Relaxed structures from a DFT study of the aqueous cleavage of the Hf-O bond of Hf(OH)3-OHf(OH)3 (a cluster model of HfO2) by HO2⁻ (keeping its O-O bond); 3 further explicit waters

They can include metastable forms and fragments. Learned potentials proposed many of the starting structures.

The reactants' complex (13 H, 2 Hf and 12 O atoms, charge -1, singlet), relaxed in B3LYP-D4 in a continuum of water:
27
pbc="F F F"
O -1.554 1.186 -2.923
Hf -1.726 0.243 -1.129
O -3.708 -0.2 -1.36
O -1.92 1.94 -0.005
O 0.382 0.409 -0.512
Hf 1.389 0.875 1.337
O 0.092 -0.346 2.327
O 2.513 1.365 2.89
O 2.941 -0.08 0.355
O 1.358 -2.625 -1.148
O 2.234 -1.598 -1.671
O 0.671 2.759 1.001
O -1.986 -0.901 0.881
O -0.954 -1.613 -1.813
H -1.38 0.696 -3.738
H -4.227 -0.678 -0.699
H -1.127 2.356 0.387
H 0.045 -0.374 3.293
H 3.201 1.597 3.519
H 3.782 -0.199 0.817
H 2.577 -1.131 -0.847
H 0.793 3.432 1.685
H 0.44 -2.274 -1.41
H -1.512 -2.156 -2.386
H -2.053 -1.863 0.778
H 0.942 -0.081 -1.139
H -1.211 -0.738 1.509

The products' complex (13 H, 2 Hf and 12 O atoms, charge -1, singlet), relaxed in B3LYP-D4 in a continuum of water:
27
pbc="F F F"
O -3.115 -1.665 -0.452
Hf -2.076 -0.207 -1.437
O -2.384 -0.898 -3.32
O -0.301 -1.597 -1.058
O -0.451 1.007 -1.958
Hf 2.299 0.299 1.607
O 4.137 0.917 1.007
O 2.598 0.777 3.52
O 0.691 1.562 1.332
O 1.889 -0.471 -0.365
O 2.06 0.619 -1.321
O 1.944 -1.654 2.064
O -1.606 0.552 0.684
O -3.527 1.208 -1.512
H -2.793 -2.325 0.174
H -2.993 -1.621 -3.523
H -0.464 -2.371 -0.5
H 4.374 0.824 0.073
H 2.61 0.809 4.481
H 0.549 2.252 1.997
H 1.104 0.822 -1.579
H 1.835 -2.303 1.353
H 0.589 -1.19 -0.757
H -3.746 1.776 -0.761
H -0.704 0.947 0.934
H -0.64 1.944 -2.106
H -1.88 -0.012 1.422

An intermediate (13 H, 2 Hf and 12 O atoms, charge -1, singlet), relaxed in B3LYP-D4 in a continuum of water:
27
pbc="F F F"
O -2.349 2.334 -1.455
Hf -1.917 0.417 -0.998
O -2.795 -0.489 -2.593
O -3.415 0.265 0.348
O -0.394 0.86 0.47
Hf 1.7 0.314 0.991
O 2.05 -0.107 -1.036
O 2.074 2.33 0.939
O 0.981 0.085 2.951
O 0.94 -1.773 0.864
O 0.462 -2.345 2.117
O 3.609 -0.143 1.542
O -1.146 -1.652 -0.533
O -0.063 0.542 -2.328
H -1.833 2.927 -2.016
H -2.535 -1.334 -2.983
H -3.8 -0.55 0.695
H 2.316 -0.998 -1.304
H 1.388 2.968 0.705
H 1.608 0.187 3.68
H 0.554 -1.551 2.714
H 3.936 -0.157 2.451
H 0.815 0.273 -1.871
H -0.108 0.062 -3.169
H -1.109 -2.302 -1.25
H -0.696 1.58 1.045
H -0.271 -1.744 0.026

An intermediate (13 H, 2 Hf and 12 O atoms, charge -1, singlet), relaxed in B3LYP-D4 in a continuum of water:
27
pbc="F F F"
O -2.175 2.099 -1.939
Hf -1.846 0.247 -1.151
O -2.73 -0.741 -2.711
O -3.413 0.428 0.126
O -0.391 0.978 0.315
Hf 1.594 0.511 1.138
O 0.705 0.252 3.014
O 2.091 -0.05 -0.815
O 3.409 -0.055 1.866
O 0.784 -1.694 1.055
O 0.273 -2.191 2.314
O 2.014 2.492 1.134
O -1.175 -1.65 -0.416
O 0.092 0.222 -2.398
H -1.659 2.562 -2.611
H -2.666 -1.7 -2.818
H -3.596 -0.195 0.842
H 1.219 0.446 3.811
H 2.568 -0.875 -0.981
H 4.21 -0.152 1.333
H 0.325 -1.342 2.851
H 1.395 3.152 0.794
H 0.927 0.088 -1.822
H 0.12 -0.452 -3.093
H -1.244 -2.437 -0.973
H -0.747 1.775 0.738
H -0.084 -1.718 0.397
